Relaxed structures: Pnma LaRhO3(110) on P3221 SiO2(10-10)

1 cell of LaRhO3(110) on 2 of SiO2(10-10), with [001] along [0001]; the film is strained by +0.1% and −2.4% in the plane and +1.5% along its normal. The learned potential PET-MAD placed the film on the substrate, for up to three pairs of terminations. DFT then relaxed up to 6 Å on each side of the interface, with the rest of the substrate held and the rest of the film rigid, and the same atoms of each slab alone.

The interface (20 La, 120 O, 20 Rh and 30 Si atoms), relaxed in r2SCAN+rVV10:
190
Lattice="0 5.3827 0 -9.748 0 0 0 0 57.6" pbc="T T F"
O -5.275 4.505 6.53
O -0.401 4.505 6.53
Si -4.905 3.753 7.781
Si -0.031 3.753 7.781
O -5.613 2.419 8.323
O -0.739 2.419 8.323
O -8.673 4.196 8.877
O -3.799 4.196 8.877
O -7.62 1.178 9.467
O -2.746 1.178 9.467
Si -6.153 1.794 9.713
Si -1.279 1.794 9.713
Si -8.588 5.38 9.989
Si -3.714 5.38 9.989
O -5.193 0.599 10.219
O -0.319 0.599 10.219
O -6.186 2.972 10.815
O -1.312 2.972 10.815
O -8.052 4.76 11.372
O -3.178 4.76 11.372
Si -7.129 3.579 11.976
Si -2.255 3.579 11.976
O -8.072 2.396 12.54
O -3.198 2.396 12.54
O -6.204 4.193 13.14
O -1.33 4.193 13.14
O -5.219 1.19 13.709
O -0.345 1.19 13.709
Si -8.616 1.794 13.935
Si -3.742 1.794 13.935
Si -6.179 0 14.235
Si -1.305 0 14.235
O -7.656 0.604 14.461
O -2.782 0.604 14.461
O -8.641 2.984 15.029
O -3.767 2.984 15.029
O -5.636 4.779 15.627
O -0.762 4.779 15.627
Si -9.575 3.588 16.195
Si -4.701 3.588 16.195
O -5.636 2.398 16.763
O -0.762 2.398 16.763
O -8.641 4.193 17.361
O -3.767 4.193 17.361
O -7.656 1.19 17.93
O -2.782 1.19 17.93
Si -6.179 1.794 18.156
Si -1.305 1.794 18.156
Si -8.616 0 18.456
Si -3.742 0 18.456
O -5.219 0.604 18.682
O -0.345 0.604 18.682
O -6.204 2.984 19.25
O -1.33 2.984 19.25
O -8.073 4.779 19.848
O -3.199 4.779 19.848
Si -7.138 3.588 20.416
Si -2.264 3.588 20.416
O -8.073 2.398 20.984
O -3.199 2.398 20.984
O -6.204 4.193 21.582
O -1.33 4.193 21.582
O -5.219 1.19 22.151
O -0.345 1.19 22.151
Si -8.616 1.794 22.377
Si -3.742 1.794 22.377
Si -6.175 0.001 22.679
Si -1.313 0.001 22.674
O -7.652 0.605 22.901
O -2.793 0.597 22.886
O -8.672 2.999 23.436
O -3.745 2.98 23.508
O -0.843 4.722 24.065
O -5.6 4.801 24.074
Si -9.706 3.472 24.58
Si -4.729 3.566 24.654
O -0.873 2.21 25.016
O -5.728 2.34 25.016
O -8.79 4.018 25.783
O -7.852 1.114 25.97
O -3.996 4.086 26.023
O -2.918 1.097 26.271
Si -6.459 1.831 26.349
Si -1.428 1.761 26.489
Si -8.686 5.314 26.738
Si -3.889 0.014 26.986
O -0.451 0.514 27.04
O -5.478 0.634 27.068
O -1.425 3.019 27.439
O -6.527 2.944 27.485
Rh -7.25 4.659 28.393
O -3.425 5.332 28.546
La -1.046 4.307 29.242
La -5.137 1.935 29.313
O -7.398 0.901 29.55
O -8.449 3.756 29.654
O -0.604 1.567 29.784
O -5.589 4.164 29.771
O -3.04 2.941 29.922
Rh -8.724 1.994 30.585
Rh -3.877 4.567 30.638
O -4.734 0.944 31.393
O -2.036 5.028 31.482
La -6.951 4.773 31.587
O -9.003 0.469 31.91
La -2.256 1.989 31.94
O -7.083 2.423 31.875
O -0.128 3.039 31.945
O -4.436 3.676 32.305
Rh -0.607 4.72 32.922
Rh -5.426 2.023 32.969
O -6.388 0.369 33.704
La -8.517 1.948 33.841
O -3.72 1.534 33.971
O -0.951 1.01 34.119
O -1.921 3.696 34.122
O -8.827 4.234 34.242
La -4.088 4.63 34.427
O -6.167 3.063 34.598
Rh -2.271 2.045 35.302
Rh -7.146 4.734 35.303
O -8.121 1.029 36.006
La -0.449 4.845 36.176
O -5.463 5.24 36.357
O -2.622 0.391 36.475
O -3.592 3.077 36.487
O -0.756 2.555 36.588
La -5.765 2.145 36.779
O -7.857 3.715 36.947
Rh -8.826 2.045 37.653
Rh -3.953 4.736 37.651
O -0.056 0.376 38.359
La -2.143 1.943 38.524
O -7.151 1.538 38.715
O -4.314 1.01 38.819
O -5.285 3.696 38.823
O -2.442 4.234 38.942
La -7.452 4.63 39.127
O -9.53 3.063 39.298
Rh -5.635 2.045 40.002
Rh -0.762 4.734 40.003
O -1.737 1.029 40.706
La -3.813 4.845 40.876
O -8.827 5.24 41.057
O -5.986 0.391 41.175
O -6.956 3.077 41.187
O -4.12 2.555 41.289
La -9.129 2.145 41.479
O -1.473 3.715 41.647
Rh -2.442 2.045 42.353
Rh -7.317 4.736 42.351
O -3.42 0.376 43.059
La -5.506 1.943 43.224
O -0.766 1.538 43.415
O -7.678 1.01 43.519
O -8.649 3.696 43.523
O -5.806 4.234 43.642
La -1.068 4.63 43.827
O -3.146 3.063 43.999
Rh -8.999 2.045 44.702
Rh -4.125 4.734 44.703
O -5.1 1.029 45.406
La -7.177 4.845 45.576
O -2.442 5.24 45.757
O -9.35 0.391 45.875
O -0.572 3.077 45.888
O -7.484 2.555 45.989
La -2.745 2.145 46.179
O -4.837 3.724 46.35
Rh -5.822 2.058 47.048
Rh -0.922 4.722 47.047
O -6.865 0.386 47.759
La -8.894 1.887 47.93
O -1.314 1.001 48.161
O -4.183 1.66 48.191
O -2.248 3.781 48.211
O -9.304 4.116 48.446
La -4.478 4.713 48.548
O -6.458 3.032 48.752
Rh -2.552 2.119 49.398
Rh -7.516 4.674 49.435
O -8.863 0.633 50.126
La -1.295 4.807 50.25
O -3.247 0.61 50.421
O -5.896 5.265 50.401
O -3.65 3.351 50.454
La -5.472 2.068 50.699
O -1.196 2.366 50.884
Rh -9.06 2.267 51.073
O -7.79 3.562 51.073

The strained slab of Pnma LaRhO3(110) alone (20 La, 60 O and 20 Rh atoms), relaxed in r2SCAN+rVV10:
100
Lattice="0 5.3827 0 -9.748 0 0 0 0 35.84" pbc="T T F"
Rh -7.231 4.556 6.775
O -3.07 0.267 7.032
La -4.746 1.78 7.104
O -8.465 3.272 7.068
O -5.355 4.245 7.148
O -7.171 0.948 7.543
O -0.557 1.418 7.62
La -0.979 4.596 7.61
O -2.957 3.065 7.849
Rh -8.658 1.97 8.511
Rh -3.9 4.647 8.564
O -4.733 1.063 9.285
La -6.778 4.846 9.636
O -2.172 5.085 9.646
O -0.217 3.1 9.665
O -8.952 0.392 9.813
La -2.326 2.048 9.948
O -7.134 2.555 9.875
O -4.553 3.717 10.258
Rh -5.454 2.06 10.94
Rh -0.578 4.704 10.917
O -6.417 0.393 11.698
La -8.521 1.943 11.8
O -3.74 1.535 11.954
O -0.935 0.996 12.095
O -1.905 3.682 12.099
O -8.811 4.22 12.218
La -4.073 4.615 12.404
O -6.151 3.049 12.575
Rh -2.256 2.03 13.278
Rh -7.13 4.72 13.279
O -8.105 1.015 13.982
La -0.433 4.831 14.152
O -5.447 5.225 14.334
O -2.606 0.376 14.452
O -3.576 3.063 14.464
O -0.74 2.541 14.565
La -5.749 2.13 14.756
O -7.842 3.701 14.923
Rh -8.811 2.031 15.63
Rh -3.938 4.721 15.628
O -0.04 0.362 16.336
La -2.127 1.929 16.5
O -7.135 1.523 16.692
O -4.298 0.996 16.795
O -5.269 3.682 16.799
O -2.427 4.22 16.918
La -7.436 4.615 17.104
O -9.515 3.049 17.275
Rh -5.619 2.03 17.978
Rh -0.746 4.72 17.979
O -1.721 1.015 18.682
La -3.797 4.831 18.852
O -8.811 5.225 19.034
O -5.97 0.376 19.152
O -6.94 3.063 19.164
O -4.104 2.541 19.265
La -9.113 2.13 19.456
O -1.457 3.701 19.623
Rh -2.426 2.031 20.33
Rh -7.301 4.721 20.328
O -3.404 0.362 21.036
La -5.49 1.929 21.2
O -0.751 1.523 21.392
O -7.662 0.996 21.495
O -8.633 3.682 21.499
O -5.79 4.22 21.618
La -1.052 4.615 21.804
O -3.13 3.049 21.975
Rh -8.983 2.03 22.678
Rh -4.11 4.72 22.679
O -5.085 1.015 23.382
La -7.161 4.831 23.552
O -2.427 5.225 23.734
O -9.334 0.376 23.852
O -0.556 3.063 23.864
O -7.468 2.541 23.965
La -2.729 2.13 24.156
O -4.821 3.709 24.326
Rh -5.806 2.044 25.025
Rh -0.906 4.707 25.024
O -6.85 0.372 25.736
La -8.878 1.872 25.906
O -1.298 0.987 26.137
O -4.168 1.645 26.167
O -2.232 3.767 26.187
O -9.288 4.102 26.422
La -4.462 4.699 26.524
O -6.443 3.017 26.729
Rh -2.536 2.104 27.375
Rh -7.501 4.66 27.411
O -8.848 0.619 28.102
La -1.279 4.793 28.226
O -3.231 0.595 28.397
O -3.634 3.337 28.43
O -5.88 5.251 28.377
La -5.456 2.053 28.676
O -1.181 2.352 28.861
Rh -9.044 2.253 29.049
O -7.774 3.548 29.049

The interface (20 La, 120 O, 20 Rh and 30 Si atoms), relaxed in r2SCAN+rVV10:
190
Lattice="0 5.3827 0 -9.748 0 0 0 0 57.6" pbc="T T F"
O -8.764 3.945 7.001
O -3.89 3.945 7.001
O -6.995 0.761 7.239
O -2.122 0.761 7.239
Si -8.28 5.165 7.79
Si -3.406 5.165 7.79
Si -5.91 1.584 8.008
Si -1.036 1.584 8.008
O -9.342 1.032 8.096
O -4.468 1.032 8.096
O -6.19 2.802 8.952
O -1.316 2.802 8.952
O -7.778 4.863 9.354
O -2.904 4.863 9.354
Si -7.112 3.586 10.049
Si -2.238 3.586 10.049
O -8.122 2.469 10.624
O -3.248 2.469 10.624
O -6.176 4.16 11.236
O -1.302 4.16 11.236
O -5.216 1.18 11.759
O -0.342 1.18 11.759
Si -8.619 1.802 12.004
Si -3.745 1.802 12.004
Si -6.179 0 12.305
Si -1.305 0 12.305
O -7.656 0.604 12.531
O -2.782 0.604 12.531
O -8.641 2.984 13.099
O -3.767 2.984 13.099
O -5.636 4.779 13.697
O -0.762 4.779 13.697
Si -9.575 3.588 14.265
Si -4.701 3.588 14.265
O -5.636 2.398 14.833
O -0.762 2.398 14.833
O -8.641 4.193 15.431
O -3.767 4.193 15.431
O -7.656 1.19 16
O -2.782 1.19 16
Si -6.179 1.794 16.226
Si -1.305 1.794 16.226
Si -8.616 0 16.526
Si -3.742 0 16.526
O -5.219 0.604 16.752
O -0.345 0.604 16.752
O -6.204 2.984 17.32
O -1.33 2.984 17.32
O -8.073 4.779 17.918
O -3.199 4.779 17.918
Si -7.138 3.588 18.486
Si -2.264 3.588 18.486
O -8.073 2.398 19.055
O -3.199 2.398 19.055
O -6.204 4.193 19.652
O -1.33 4.193 19.652
O -5.219 1.19 20.221
O -0.345 1.19 20.221
Si -8.616 1.794 20.447
Si -3.742 1.794 20.447
Si -6.179 0 20.747
Si -1.305 0 20.747
O -7.656 0.604 20.973
O -2.782 0.604 20.973
O -8.641 2.984 21.541
O -3.767 2.984 21.541
O -5.643 4.794 22.145
O -0.766 4.76 22.137
Si -9.548 3.612 22.743
Si -4.728 3.574 22.67
O -5.683 2.31 23.026
O -0.698 2.534 23.559
O -3.773 4.141 23.846
O -8.579 4.29 23.836
O -2.675 1.132 24.426
O -7.624 1.199 24.495
Si -6.137 1.81 24.486
Si -1.288 1.81 24.883
Si -3.722 5.37 24.896
Si -8.565 0.002 25.015
O -5.163 0.669 25.049
O -6.021 3.178 25.33
O -0.258 0.644 25.369
O -1.491 2.804 26.185
O -3.239 4.831 26.332
O -8.094 4.567 26.375
Si -6.731 3.534 26.731
O -7.484 2.205 27.233
Si -2.655 3.537 27.157
O -5.794 4.636 27.479
O -3.826 2.543 27.572
Rh -7.418 0.3 28.159
O -1.902 4.322 28.384
La -9.563 2.975 28.579
La -4 0.6 28.847
O -9.138 0.85 29.164
O -7.528 4.007 29.26
O -1.938 1.773 29.404
O -6.274 1.119 29.456
Rh -1.079 0.159 30.144
Rh -6.058 2.929 30.234
O -0.153 3.791 30.842
O -2.899 5.075 30.961
La -7.812 0.081 31.158
O -4.586 1.895 31.215
O -5.661 4.517 31.468
O -7.401 2.379 31.563
La -2.43 2.8 31.559
O -0.418 1.141 31.771
Rh -4.242 0.214 32.426
Rh -9.14 2.849 32.483
O -8.209 4.51 33.275
La -6.001 2.984 33.423
O -1.056 3.373 33.54
O -2.893 1.234 33.668
O -3.864 3.92 33.664
O -5.735 0.696 33.787
La -0.726 0.301 33.973
O -8.395 1.867 34.144
Rh -7.416 0.197 34.848
Rh -2.543 2.886 34.847
O -6.441 3.901 35.551
La -4.365 0.085 35.722
O -9.099 5.074 35.903
O -1.222 1.854 36.033
O -2.192 4.54 36.021
O -4.058 2.375 36.134
La -8.797 2.786 36.325
O -6.705 1.215 36.492
Rh -0.861 0.195 37.197
Rh -5.736 2.886 37.199
O -4.758 4.554 37.905
La -2.671 2.988 38.069
O -7.411 3.393 38.261
O -9.277 1.234 38.368
O -0.5 3.92 38.364
O -2.372 0.696 38.487
La -7.11 0.301 38.673
O -5.032 1.867 38.844
Rh -4.052 0.197 39.548
Rh -8.927 2.886 39.547
O -3.077 3.901 40.251
La -1.001 0.085 40.422
O -5.735 5.074 40.603
O -7.606 1.854 40.733
O -8.576 4.54 40.721
O -0.694 2.375 40.834
La -5.433 2.786 41.025
O -3.341 1.215 41.192
Rh -7.245 0.195 41.897
Rh -2.372 2.886 41.899
O -1.394 4.554 42.605
La -9.056 2.988 42.769
O -4.048 3.393 42.961
O -5.913 1.234 43.068
O -6.884 3.92 43.064
O -8.756 0.696 43.187
La -3.746 0.301 43.373
O -1.668 1.867 43.544
Rh -0.689 0.197 44.248
Rh -5.563 2.886 44.247
O -9.462 3.901 44.951
La -7.385 0.085 45.122
O -2.372 5.074 45.303
O -4.242 1.854 45.433
O -5.212 4.54 45.421
O -7.078 2.375 45.534
La -2.069 2.786 45.725
O -9.725 1.207 45.895
Rh -3.892 0.209 46.593
Rh -8.74 2.873 46.594
O -7.697 4.544 47.305
La -5.668 3.044 47.476
O -0.631 3.271 47.736
O -3.5 3.929 47.706
O -2.566 1.15 47.756
O -5.258 0.814 47.992
La -0.336 0.217 48.093
O -8.104 1.899 48.298
Rh -2.262 2.812 48.944
Rh -7.046 0.256 48.98
O -5.699 4.297 49.671
La -3.519 0.124 49.796
O -8.666 5.048 49.946
O -1.164 1.579 49.999
O -1.568 4.321 49.966
La -9.09 2.863 50.245
O -3.618 2.564 50.43
O -6.772 1.368 50.619
Rh -5.502 2.663 50.618
